Relaxed structures from a DFT study of Zr on W's site beside O on Se's site in free-standing monolayer 2H-WSe2

They can include metastable forms and reference structures, such as a clean host or a free molecule. Learned potentials proposed many of the starting structures, and made any amorphous part.

A slab (OSe71W35Zr, charge +2), relaxed in r2SCAN+rVV10:
108
Lattice="19.7951 0 0 -9.8975 17.143 0 0 0 19" pbc="T T F"
Se -0.003 2.016 7.667
Se 3.306 1.919 7.926
Se 16.512 1.897 7.933
Se -1.675 4.839 7.865
Se 1.684 4.808 7.89
Se -3.308 7.636 7.949
Se 3.313 7.639 7.944
Se 0.001 7.661 7.921
Se 6.605 1.909 7.973
Se 9.893 1.913 7.983
Se 13.2 1.913 7.976
Se 4.962 4.769 7.959
Se 8.255 4.766 7.981
Se 11.545 4.76 7.984
Se 14.83 4.765 7.954
Se 6.607 7.615 7.978
Se 9.895 7.617 7.99
Se 13.192 7.622 7.971
Se -4.946 10.469 7.974
Se -1.647 10.493 7.954
Se 1.651 10.486 7.958
Se 4.942 10.465 7.978
Se 8.253 10.474 7.989
Se 11.545 10.469 7.987
Se -6.553 13.297 7.966
Se -3.282 13.33 7.971
Se -0.003 13.338 7.969
Se 3.285 13.33 7.977
Se 6.554 13.287 7.967
Se 9.891 13.352 8.004
Se -8.174 16.129 7.962
Se 8.166 16.138 7.989
Se -4.91 16.187 7.966
Se -1.634 16.196 7.97
Se 1.635 16.192 7.975
Se 4.888 16.172 7.954
W -1.562 2.94 9.478
W 1.568 2.876 9.496
W 3.33 0.016 9.611
W 6.619 0 9.638
W 9.898 0.006 9.648
W 13.181 0.007 9.64
Zr 0.029 0.179 9.642
W 4.931 2.861 9.62
W 8.24 2.867 9.649
W 11.55 2.853 9.649
W 14.895 2.855 9.617
W -3.298 5.712 9.598
W 0.003 5.73 9.552
W 3.297 5.735 9.603
W 6.598 5.711 9.643
W 13.201 5.723 9.639
W -4.945 8.563 9.636
W -1.647 8.585 9.611
W 1.651 8.571 9.612
W 4.947 8.559 9.64
W -6.592 11.416 9.648
W -3.289 11.422 9.637
W 0.003 11.429 9.631
W 3.287 11.424 9.64
W -8.171 14.236 9.645
W -4.926 14.279 9.64
W -1.644 14.293 9.641
W 1.636 14.284 9.643
W 4.937 14.28 9.644
W 6.517 17.117 9.621
W 9.901 5.712 9.654
W 8.242 8.572 9.655
W 11.553 8.564 9.653
W 6.589 11.407 9.652
W 9.902 11.438 9.657
W 8.159 14.236 9.651
O -0.031 2.073 10.507
Se 3.193 1.941 11.24
Se 16.631 1.922 11.222
Se 1.613 4.731 11.22
Se -1.608 4.752 11.229
Se 6.574 1.91 11.303
Se 9.893 1.911 11.317
Se 13.232 1.918 11.298
Se 4.921 4.762 11.288
Se 8.244 4.765 11.32
Se 11.56 4.759 11.314
Se 14.873 4.759 11.285
Se -3.279 7.605 11.282
Se -0.001 7.604 11.26
Se 3.283 7.611 11.295
Se 6.591 7.609 11.317
Se 9.897 7.617 11.32
Se 13.21 7.615 11.317
Se -4.934 10.461 11.308
Se -1.64 10.468 11.299
Se 1.642 10.461 11.299
Se 4.929 10.457 11.311
Se 8.249 10.474 11.322
Se 11.553 10.47 11.32
Se -6.546 13.303 11.325
Se -3.282 13.327 11.309
Se -0.005 13.327 11.309
Se 3.283 13.328 11.31
Se 6.547 13.292 11.333
Se 9.895 13.359 11.299
Se -8.166 16.156 11.294
Se -4.928 16.203 11.294
Se -1.642 16.195 11.316
Se 1.641 16.191 11.313
Se 4.901 16.188 11.317
Se 8.162 16.167 11.286

A slab (OSe71W35Zr, charge +2, net moment 2 μB), relaxed in r2SCAN+rVV10:
108
Lattice="19.7951 0 0 -9.8975 17.143 0 0 0 19" pbc="T T F"
Se 0 2.017 7.67
Se 3.291 1.908 7.928
Se 16.504 1.909 7.929
Se -1.678 4.826 7.869
Se 1.678 4.828 7.868
Se -3.31 7.636 7.945
Se 3.31 7.637 7.944
Se 0 7.661 7.921
Se 6.598 1.913 7.969
Se 9.898 1.914 7.975
Se 13.198 1.913 7.971
Se 4.962 4.767 7.952
Se 8.252 4.763 7.977
Se 11.544 4.763 7.977
Se 14.833 4.767 7.954
Se 6.604 7.619 7.966
Se 9.898 7.618 7.983
Se 13.192 7.619 7.967
Se -4.944 10.468 7.972
Se -1.649 10.491 7.951
Se 1.649 10.491 7.951
Se 4.944 10.469 7.972
Se 8.252 10.473 7.982
Se 11.543 10.473 7.983
Se -6.555 13.295 7.958
Se -3.285 13.332 7.972
Se 0 13.339 7.963
Se 3.286 13.333 7.973
Se 6.555 13.295 7.959
Se 9.897 13.358 8.003
Se -8.174 16.137 7.977
Se 8.173 16.138 7.977
Se -4.9 16.181 7.952
Se -1.636 16.196 7.969
Se 1.637 16.196 7.969
Se 4.901 16.181 7.955
W -1.568 2.922 9.486
W 1.568 2.924 9.484
W 6.613 0.005 9.634
W 9.898 0.01 9.642
W 13.182 0.005 9.636
Zr 0 0.187 9.649
W 4.915 2.86 9.614
W 8.244 2.859 9.643
W 11.552 2.859 9.644
W 14.881 2.86 9.617
W -3.293 5.72 9.598
W 0 5.725 9.55
W 3.293 5.719 9.597
W 6.596 5.719 9.635
W 9.898 5.713 9.647
W 13.199 5.72 9.636
W -1.651 8.582 9.608
W 1.651 8.582 9.608
W 4.948 8.562 9.633
W 8.24 8.568 9.647
W 11.555 8.568 9.647
W 14.847 8.562 9.633
W -6.591 11.416 9.645
W -3.287 11.423 9.634
W 0 11.431 9.627
W 3.288 11.423 9.634
W 6.592 11.415 9.645
W -8.16 14.234 9.647
W 8.161 14.235 9.647
W -4.938 14.284 9.638
W -1.638 14.29 9.637
W 1.639 14.29 9.638
W 4.938 14.284 9.639
W -6.537 17.134 9.614
W 6.538 17.135 9.616
W 9.897 11.439 9.652
O 0 2.08 10.511
Se 3.176 1.933 11.226
Se 16.619 1.934 11.229
Se -1.609 4.745 11.23
Se 1.61 4.745 11.229
Se 6.568 1.916 11.295
Se 9.897 1.913 11.313
Se 13.227 1.916 11.297
Se 4.923 4.762 11.282
Se 8.24 4.763 11.31
Se 11.555 4.763 11.31
Se 14.872 4.763 11.283
Se -3.282 7.608 11.284
Se 0 7.605 11.254
Se 3.283 7.608 11.282
Se 6.589 7.613 11.312
Se 9.897 7.617 11.313
Se 13.206 7.614 11.313
Se -4.933 10.46 11.304
Se -1.641 10.468 11.296
Se 1.641 10.467 11.296
Se 4.933 10.46 11.304
Se 8.246 10.471 11.315
Se 11.549 10.472 11.314
Se -6.546 13.297 11.329
Se -3.284 13.329 11.302
Se 0 13.329 11.306
Se 3.284 13.329 11.303
Se 6.546 13.297 11.33
Se 9.898 13.36 11.295
Se -8.163 16.161 11.293
Se -4.914 16.196 11.306
Se -1.642 16.196 11.308
Se 1.642 16.195 11.309
Se 4.914 16.196 11.307
Se 8.164 16.161 11.294

A slab (OSe71W35Zr, charge +1, net moment 1 μB), relaxed in r2SCAN+rVV10:
108
Lattice="19.7951 0 0 -9.8975 17.143 0 0 0 19" pbc="T T F"
Se -0.003 2.024 7.674
Se 3.289 1.907 7.94
Se 16.504 1.905 7.939
Se -1.679 4.827 7.881
Se 1.678 4.827 7.882
Se -0.002 7.66 7.931
Se 6.598 1.911 7.976
Se 9.897 1.913 7.983
Se 13.198 1.914 7.978
Se 4.96 4.766 7.959
Se 8.252 4.763 7.985
Se 11.545 4.762 7.987
Se 14.834 4.768 7.962
Se -3.309 7.635 7.957
Se 3.31 7.637 7.955
Se 6.604 7.618 7.978
Se 9.897 7.617 7.99
Se 13.192 7.62 7.981
Se -4.945 10.469 7.98
Se -1.649 10.49 7.964
Se 1.65 10.488 7.963
Se 4.944 10.469 7.978
Se 8.251 10.471 7.991
Se 11.547 10.47 7.99
Se -6.566 13.3 7.974
Se -3.286 13.329 7.979
Se -0.001 13.337 7.972
Se 3.288 13.331 7.98
Se 6.565 13.298 7.971
Se 9.894 13.339 8.001
Se -8.174 16.139 7.967
Se 8.169 16.137 7.961
Se -4.9 16.177 7.958
Se -1.636 16.195 7.977
Se 1.638 16.194 7.977
Se 4.899 16.178 7.956
W -1.559 2.92 9.493
W 1.558 2.921 9.495
W 6.611 0.003 9.64
W 9.899 0.009 9.648
W 13.185 0.004 9.64
Zr -0.011 0.154 9.629
W 4.916 2.86 9.621
W 8.243 2.859 9.649
W 14.88 2.861 9.623
W -3.296 5.718 9.609
W 0 5.727 9.561
W 3.297 5.721 9.606
W 6.593 5.714 9.643
W 13.201 5.717 9.645
W -4.945 8.565 9.643
W -1.65 8.58 9.619
W 1.649 8.577 9.618
W 4.948 8.565 9.641
W -3.292 11.423 9.643
W 0.001 11.431 9.636
W 3.292 11.423 9.642
W -8.191 14.245 9.649
W 8.186 14.241 9.648
W -4.933 14.283 9.644
W -1.641 14.288 9.644
W 1.639 14.287 9.644
W 4.939 14.285 9.643
W -6.538 17.127 9.618
W 6.534 17.128 9.617
W 11.549 2.857 9.65
W 9.898 5.713 9.655
W 8.243 8.566 9.655
W 11.55 8.567 9.656
W -6.589 11.414 9.653
W 6.586 11.413 9.651
W 9.9 11.428 9.657
O 0.002 2.069 10.511
Se 3.177 1.927 11.227
Se 16.618 1.924 11.228
Se -1.61 4.741 11.239
Se 1.612 4.744 11.236
Se 6.569 1.913 11.3
Se 9.896 1.91 11.318
Se 13.227 1.915 11.301
Se 4.922 4.759 11.29
Se 8.24 4.762 11.315
Se 11.555 4.76 11.316
Se 14.871 4.76 11.292
Se -3.282 7.608 11.293
Se -0.001 7.604 11.266
Se 3.284 7.609 11.291
Se 6.59 7.611 11.316
Se 9.896 7.616 11.321
Se 13.206 7.614 11.317
Se -4.935 10.463 11.314
Se -1.642 10.469 11.303
Se 1.643 10.466 11.302
Se 4.933 10.461 11.313
Se 8.245 10.471 11.32
Se 11.551 10.471 11.322
Se -6.56 13.308 11.325
Se -3.286 13.329 11.31
Se -0.001 13.329 11.312
Se 3.288 13.33 11.308
Se 6.559 13.305 11.326
Se 9.894 13.348 11.303
Se -8.173 16.174 11.3
Se -4.917 16.194 11.31
Se -1.643 16.195 11.312
Se 1.644 16.194 11.312
Se 4.917 16.194 11.311
Se 8.168 16.17 11.303

A slab (OSe71W35Zr, charge +1, net moment 3 μB), relaxed in r2SCAN+rVV10:
108
Lattice="19.7951 0 0 -9.8975 17.143 0 0 0 19" pbc="T T F"
Se -0.001 2.02 7.675
Se 3.286 1.908 7.936
Se 16.508 1.908 7.939
Se -1.677 4.826 7.876
Se 1.677 4.827 7.874
Se 0 7.658 7.931
Se -4.906 16.178 7.948
Se 6.597 1.913 7.971
Se 9.898 1.912 7.977
Se 13.2 1.913 7.974
Se 4.96 4.767 7.955
Se 8.251 4.763 7.981
Se 11.546 4.763 7.982
Se 14.836 4.767 7.958
Se -3.309 7.635 7.955
Se 3.309 7.636 7.953
Se 6.603 7.62 7.974
Se 9.898 7.617 7.986
Se 13.192 7.619 7.975
Se -4.946 10.47 7.976
Se -1.65 10.49 7.96
Se 1.65 10.49 7.959
Se 4.946 10.471 7.976
Se 8.249 10.471 7.985
Se 11.546 10.47 7.985
Se -6.57 13.303 7.965
Se -3.29 13.332 7.976
Se 0 13.338 7.968
Se 3.291 13.333 7.977
Se 6.57 13.303 7.965
Se 9.897 13.337 7.998
Se -8.179 16.14 7.951
Se 8.178 16.14 7.952
Se -1.639 16.195 7.973
Se 1.64 16.195 7.974
Se 4.907 16.18 7.952
W -1.557 2.924 9.493
W 1.557 2.926 9.491
W 6.604 0.004 9.634
W 9.898 0.009 9.643
W 13.191 0.004 9.636
Zr 0 0.153 9.623
W 4.918 2.861 9.616
W 8.244 2.857 9.644
W 11.551 2.857 9.646
W 14.878 2.861 9.62
W -3.293 5.717 9.606
W 0 5.721 9.559
W 3.293 5.717 9.604
W 6.592 5.717 9.639
W 13.203 5.717 9.641
W -1.65 8.58 9.616
W 1.65 8.58 9.616
W 4.948 8.565 9.638
W 14.848 8.565 9.639
W -6.59 11.419 9.648
W -3.292 11.424 9.639
W 0 11.431 9.633
W 3.292 11.424 9.639
W 6.59 11.419 9.648
W -8.191 14.244 9.644
W 8.19 14.244 9.644
W -4.943 14.287 9.638
W -1.64 14.289 9.639
W 1.641 14.289 9.64
W 4.944 14.287 9.64
W -6.539 17.126 9.611
W 6.54 17.127 9.615
W 9.898 5.713 9.65
W 8.243 8.567 9.65
W 11.552 8.567 9.651
W 9.897 11.424 9.652
O 0 2.071 10.521
Se 3.175 1.925 11.221
Se 16.621 1.926 11.225
Se -1.609 4.741 11.241
Se 1.611 4.741 11.24
Se 6.568 1.914 11.295
Se 9.897 1.91 11.314
Se 13.227 1.914 11.298
Se 4.923 4.758 11.287
Se 8.239 4.761 11.31
Se 11.555 4.761 11.311
Se 14.872 4.759 11.289
Se -3.283 7.608 11.289
Se 0 7.603 11.262
Se 3.284 7.607 11.287
Se 6.59 7.613 11.313
Se 9.897 7.616 11.316
Se 13.205 7.614 11.314
Se -4.936 10.465 11.309
Se -1.643 10.47 11.3
Se 1.643 10.469 11.299
Se 4.936 10.464 11.308
Se 8.245 10.471 11.317
Se 11.551 10.471 11.317
Se -6.565 13.312 11.324
Se -3.29 13.332 11.303
Se 0 13.331 11.308
Se 3.29 13.332 11.304
Se 6.565 13.311 11.325
Se 9.898 13.346 11.298
Se -8.178 16.176 11.308
Se -4.924 16.196 11.307
Se -1.646 16.196 11.306
Se 1.646 16.196 11.307
Se 4.924 16.195 11.309
Se 8.179 16.175 11.31

A slab (OSe71W35Zr, net moment 2 μB), relaxed in r2SCAN+rVV10:
108
Lattice="19.7951 0 0 -9.8975 17.143 0 0 0 19" pbc="T T F"
Se 0.001 2.015 7.673
Se 3.283 1.905 7.947
Se 16.495 1.921 7.926
Se -1.678 4.804 7.902
Se 1.672 4.829 7.883
Se -0.003 7.656 7.935
Se 8.185 16.133 7.934
Se 6.592 1.912 7.979
Se 9.899 1.913 7.986
Se 13.198 1.912 7.976
Se 4.956 4.767 7.961
Se 8.248 4.762 7.989
Se 11.543 4.764 7.986
Se 14.836 4.77 7.965
Se -3.307 7.633 7.957
Se 3.305 7.634 7.962
Se 6.6 7.619 7.982
Se 9.897 7.616 7.993
Se 13.193 7.617 7.984
Se -4.943 10.467 7.982
Se -1.649 10.487 7.968
Se 1.649 10.489 7.966
Se 4.944 10.471 7.981
Se 8.248 10.468 7.988
Se 11.546 10.469 7.991
Se -6.564 13.297 7.967
Se -3.288 13.33 7.982
Se 0.002 13.338 7.974
Se 3.289 13.334 7.976
Se 6.568 13.302 7.966
Se 9.901 13.336 8
Se -8.174 16.135 7.956
Se -4.902 16.175 7.953
Se -1.637 16.195 7.978
Se 1.641 16.195 7.973
Se 4.923 16.19 7.965
W -1.571 2.87 9.504
W 1.546 2.925 9.496
W 6.606 0.001 9.64
W 9.901 0.005 9.647
W 13.185 0.002 9.636
W 16.479 0.02 9.605
Zr -0.02 0.157 9.611
W 4.914 2.865 9.623
W 11.554 2.861 9.65
W 14.874 2.863 9.622
W -3.294 5.725 9.613
W 0.001 5.728 9.568
W 3.293 5.714 9.611
W 6.589 5.714 9.645
W 13.198 5.713 9.646
W -4.943 8.563 9.645
W -1.651 8.574 9.623
W 1.644 8.579 9.622
W 4.944 8.567 9.643
W -3.292 11.423 9.644
W 0 11.431 9.637
W 3.291 11.428 9.641
W 6.591 11.418 9.649
W -8.183 14.239 9.645
W -4.941 14.285 9.643
W -1.64 14.288 9.644
W 1.646 14.292 9.642
W 4.94 14.282 9.638
W 8.189 14.251 9.639
W -6.534 17.116 9.616
W 8.241 2.856 9.65
W 9.896 5.712 9.656
W 8.243 8.567 9.655
W 11.551 8.567 9.656
W -6.586 11.415 9.652
W 9.894 11.423 9.654
O 0.019 2.062 10.529
Se 3.171 1.92 11.22
Se 16.605 1.934 11.242
Se -1.611 4.721 11.233
Se 1.607 4.741 11.246
Se 6.563 1.913 11.299
Se 9.899 1.909 11.314
Se 13.228 1.911 11.3
Se 4.92 4.758 11.295
Se 8.237 4.759 11.315
Se 11.553 4.76 11.318
Se 14.871 4.759 11.292
Se -3.282 7.607 11.299
Se -0.002 7.603 11.271
Se 3.281 7.607 11.291
Se 6.587 7.614 11.316
Se 9.896 7.615 11.32
Se 13.206 7.612 11.316
Se -4.934 10.462 11.314
Se -1.642 10.468 11.302
Se 1.643 10.471 11.302
Se 4.935 10.468 11.31
Se 8.243 10.472 11.32
Se 11.549 10.472 11.319
Se -6.563 13.308 11.327
Se -3.289 13.331 11.307
Se 0.004 13.332 11.309
Se 3.292 13.336 11.306
Se 6.566 13.315 11.32
Se 9.897 13.349 11.294
Se -8.182 16.175 11.302
Se -4.921 16.192 11.313
Se -1.644 16.195 11.31
Se 1.651 16.195 11.312
Se 4.947 16.208 11.287
Se 8.19 16.173 11.307

A slab (OSe71W35Zr), relaxed in r2SCAN+rVV10:
108
Lattice="19.7951 0 0 -9.8975 17.143 0 0 0 19" pbc="T T F"
Se 0 2.015 7.667
Se 3.3 1.915 7.94
Se 16.495 1.915 7.939
Se -1.678 4.813 7.899
Se 1.678 4.813 7.899
Se 0 7.657 7.936
Se 6.6 1.911 7.99
Se 9.897 1.913 8.001
Se 13.194 1.911 7.989
Se 4.963 4.768 7.973
Se 8.252 4.764 7.997
Se 11.542 4.764 7.997
Se 14.832 4.768 7.972
Se -3.308 7.635 7.963
Se 3.308 7.635 7.963
Se 6.604 7.62 7.992
Se 9.897 7.618 8.004
Se 13.191 7.62 7.992
Se -4.941 10.467 7.99
Se -1.649 10.488 7.974
Se 1.649 10.488 7.973
Se 4.941 10.466 7.99
Se 8.251 10.474 8.001
Se 11.545 10.475 8.001
Se -6.552 13.293 7.981
Se -3.281 13.33 7.987
Se 0 13.338 7.986
Se 3.281 13.33 7.987
Se 6.552 13.293 7.98
Se 9.898 13.355 8.016
Se -8.163 16.134 7.977
Se 8.164 16.134 7.976
Se -4.899 16.183 7.977
Se -1.634 16.194 7.987
Se 1.634 16.194 7.986
Se 4.899 16.182 7.975
W -1.571 2.891 9.502
W 1.571 2.891 9.503
W 3.344 0.004 9.621
W 16.451 0.004 9.619
Zr 0 0.187 9.63
W 4.919 2.862 9.632
W 14.876 2.862 9.63
W -3.296 5.723 9.615
W 0 5.73 9.567
W 3.296 5.724 9.616
W -1.648 8.575 9.626
W 1.648 8.575 9.626
W 0 11.429 9.645
W 6.621 0.002 9.652
W 9.897 0.002 9.661
W 13.174 0.002 9.651
W 8.241 2.862 9.662
W 11.554 2.862 9.662
W 6.597 5.716 9.655
W 9.898 5.713 9.667
W 13.198 5.716 9.654
W -4.943 8.563 9.651
W 4.943 8.563 9.651
W 8.244 8.571 9.666
W 11.551 8.571 9.666
W -6.586 11.411 9.661
W -3.289 11.425 9.652
W 3.289 11.425 9.651
W 6.585 11.411 9.661
W 9.898 11.44 9.666
W -8.167 14.247 9.655
W 8.167 14.246 9.654
W -4.927 14.279 9.653
W -1.641 14.29 9.656
W 1.641 14.29 9.655
W 4.926 14.279 9.652
O 0 2.061 10.519
Se 3.183 1.936 11.245
Se 16.612 1.935 11.243
Se -1.61 4.733 11.233
Se 1.61 4.733 11.233
Se 6.568 1.914 11.311
Se 9.898 1.911 11.325
Se 13.227 1.913 11.31
Se 4.923 4.761 11.299
Se 8.24 4.763 11.329
Se 11.555 4.763 11.328
Se 14.872 4.761 11.298
Se -3.28 7.606 11.3
Se 0 7.6 11.273
Se 3.28 7.607 11.301
Se 6.588 7.615 11.325
Se 9.898 7.619 11.33
Se 13.207 7.614 11.324
Se -4.931 10.46 11.321
Se -1.642 10.464 11.309
Se 1.642 10.464 11.309
Se 4.931 10.46 11.321
Se 8.246 10.477 11.329
Se 11.549 10.477 11.329
Se -6.549 13.301 11.333
Se -3.283 13.329 11.321
Se 0 13.328 11.319
Se 3.283 13.329 11.32
Se 6.549 13.301 11.332
Se 9.897 13.365 11.302
Se -8.168 16.168 11.287
Se -4.921 16.2 11.308
Se -1.642 16.193 11.327
Se 1.643 16.193 11.326
Se 4.921 16.201 11.307
Se 8.167 16.168 11.287

A slab (OSe71W35Zr, charge +1, net moment 3 μB), relaxed in HSE06:
108
Lattice="19.7233 0 0 -9.8616 17.0809 0 0 0 19" pbc="T T F"
Se 0.001 2.021 7.678
Se 3.276 1.898 7.942
Se 16.447 1.898 7.938
Se -1.671 4.817 7.861
Se 1.673 4.816 7.863
Se 14.779 4.751 7.949
Se -3.3 7.61 7.948
Se 0 7.634 7.923
Se -4.883 16.117 7.947
Se 4.883 16.116 7.943
Se 6.575 1.905 7.973
Se 9.861 1.906 7.978
Se 13.148 1.905 7.97
Se 8.221 4.746 7.983
Se 11.501 4.746 7.981
Se 4.944 4.751 7.953
Se 3.3 7.609 7.951
Se 6.581 7.591 7.975
Se 9.861 7.589 7.988
Se 13.142 7.592 7.973
Se -4.929 10.433 7.974
Se 4.93 10.432 7.975
Se 8.219 10.43 7.986
Se 11.504 10.431 7.986
Se -1.644 10.455 7.955
Se 1.645 10.454 7.955
Se -6.543 13.253 7.961
Se -3.278 13.284 7.977
Se 0 13.291 7.966
Se 3.278 13.284 7.976
Se 6.544 13.252 7.96
Se 9.862 13.285 8.002
Se -8.146 16.081 7.957
Se -1.633 16.137 7.975
Se 1.631 16.137 7.973
Se 8.147 16.08 7.955
W -1.554 2.934 9.482
W 1.554 2.934 9.485
W 0 5.702 9.547
W 6.58 0.002 9.633
W 9.862 0.011 9.64
W 13.144 0.002 9.63
Zr 0 0.155 9.626
W 8.215 2.846 9.643
W 11.508 2.846 9.641
W 4.903 2.856 9.614
W 14.82 2.856 9.609
W -3.281 5.695 9.593
W 3.281 5.695 9.597
W 6.568 5.695 9.636
W 9.862 5.693 9.648
W 13.156 5.695 9.633
W 1.645 8.55 9.606
W 4.931 8.535 9.633
W 8.213 8.535 9.649
W 11.51 8.535 9.648
W 14.792 8.535 9.631
W -1.645 8.55 9.605
W -6.566 11.378 9.644
W -3.281 11.381 9.633
W 0 11.391 9.625
W 3.281 11.381 9.633
W 6.566 11.378 9.644
W -8.152 14.183 9.641
W -4.927 14.235 9.636
W -1.634 14.237 9.636
W 1.634 14.237 9.635
W 4.927 14.235 9.634
W 8.152 14.183 9.64
W -6.501 17.055 9.612
W 6.501 17.055 9.608
W 9.862 11.378 9.65
O -0.001 2.067 10.503
Se 3.165 1.919 11.208
Se 16.558 1.919 11.204
Se -1.604 4.732 11.231
Se 1.603 4.733 11.233
Se 0 7.577 11.246
Se 6.544 1.908 11.29
Se 9.863 1.904 11.308
Se 13.18 1.908 11.287
Se 4.904 4.744 11.281
Se 8.21 4.744 11.304
Se 11.515 4.744 11.303
Se 14.82 4.743 11.277
Se -3.271 7.58 11.273
Se 3.271 7.58 11.275
Se 6.565 7.585 11.306
Se 9.862 7.587 11.311
Se 13.159 7.584 11.304
Se -4.917 10.425 11.3
Se -1.636 10.43 11.288
Se 1.637 10.43 11.288
Se 4.917 10.426 11.3
Se 8.214 10.432 11.311
Se 11.51 10.431 11.311
Se -6.538 13.26 11.322
Se -3.277 13.282 11.295
Se 0 13.281 11.299
Se 3.278 13.282 11.294
Se 6.538 13.261 11.32
Se 9.861 13.295 11.288
Se -8.143 16.112 11.303
Se -4.901 16.133 11.308
Se -1.639 16.137 11.3
Se 1.64 16.137 11.298
Se 4.901 16.133 11.304
Se 8.142 16.112 11.301

A slab (OSe71W35Zr, charge +1, net moment 1 μB), relaxed in HSE06:
108
Lattice="19.7233 0 0 -9.8616 17.0809 0 0 0 19" pbc="T T F"
Se 0 2.025 7.681
Se 3.275 1.9 7.942
Se 16.448 1.9 7.942
Se -1.673 4.818 7.867
Se 1.674 4.818 7.866
Se 0 7.635 7.925
Se 6.576 1.905 7.974
Se 9.862 1.905 7.981
Se 13.148 1.905 7.974
Se 4.945 4.749 7.956
Se 8.222 4.746 7.983
Se 11.502 4.746 7.983
Se 14.778 4.749 7.956
Se -3.3 7.61 7.951
Se 3.3 7.61 7.951
Se 6.582 7.592 7.975
Se 9.862 7.589 7.988
Se 13.142 7.592 7.975
Se -4.927 10.431 7.975
Se 4.927 10.431 7.975
Se 8.219 10.432 7.988
Se 11.504 10.432 7.988
Se -1.645 10.454 7.958
Se 1.645 10.454 7.958
Se -6.54 13.251 7.97
Se -3.275 13.283 7.977
Se 0 13.29 7.969
Se 3.275 13.283 7.977
Se 6.54 13.251 7.97
Se 9.862 13.29 8.003
Se -8.143 16.083 7.972
Se -4.88 16.117 7.952
Se -1.631 16.136 7.976
Se 1.631 16.137 7.976
Se 4.88 16.117 7.952
Se 8.143 16.083 7.973
W -1.56 2.935 9.488
W 1.56 2.935 9.488
W 6.584 0.004 9.635
W 9.862 0.008 9.643
W 13.139 0.004 9.635
Zr 0 0.168 9.642
W 8.214 2.848 9.644
W 11.51 2.848 9.644
W 4.902 2.852 9.615
W 14.821 2.852 9.615
W -3.282 5.698 9.598
W 0 5.704 9.55
W 3.282 5.698 9.598
W 6.569 5.696 9.636
W 9.862 5.692 9.649
W 13.154 5.696 9.636
W -1.645 8.55 9.608
W 1.645 8.549 9.608
W 4.93 8.534 9.634
W 8.215 8.536 9.649
W 11.508 8.536 9.649
W 14.793 8.534 9.634
W -6.563 11.372 9.646
W -3.281 11.382 9.635
W 0 11.389 9.628
W 3.281 11.382 9.635
W 6.563 11.372 9.646
W -8.155 14.185 9.647
W -4.917 14.233 9.639
W -1.634 14.236 9.638
W 1.634 14.236 9.638
W 4.917 14.233 9.639
W 8.155 14.185 9.647
W -6.502 17.058 9.615
W 6.502 17.058 9.616
W 9.862 11.384 9.652
O 0 2.067 10.498
Se 3.164 1.924 11.214
Se 16.56 1.924 11.214
Se -1.605 4.737 11.233
Se 1.605 4.737 11.233
Se 0 7.578 11.25
Se 6.545 1.908 11.292
Se 9.862 1.904 11.308
Se 13.178 1.908 11.292
Se 4.905 4.743 11.279
Se 8.209 4.745 11.306
Se 11.514 4.745 11.306
Se 14.818 4.743 11.28
Se -3.272 7.581 11.278
Se 3.272 7.581 11.278
Se 6.566 7.586 11.306
Se 9.862 7.587 11.312
Se 13.158 7.586 11.306
Se -4.915 10.422 11.303
Se -1.637 10.429 11.29
Se 1.637 10.429 11.29
Se 4.915 10.423 11.303
Se 8.213 10.432 11.312
Se 11.51 10.432 11.312
Se -6.533 13.255 11.319
Se -3.273 13.28 11.299
Se 0 13.28 11.301
Se 3.273 13.28 11.299
Se 6.533 13.255 11.319
Se 9.862 13.295 11.296
Se -8.133 16.107 11.298
Se -4.894 16.133 11.307
Se -1.638 16.136 11.303
Se 1.638 16.136 11.303
Se 4.894 16.133 11.307
Se 8.133 16.107 11.298
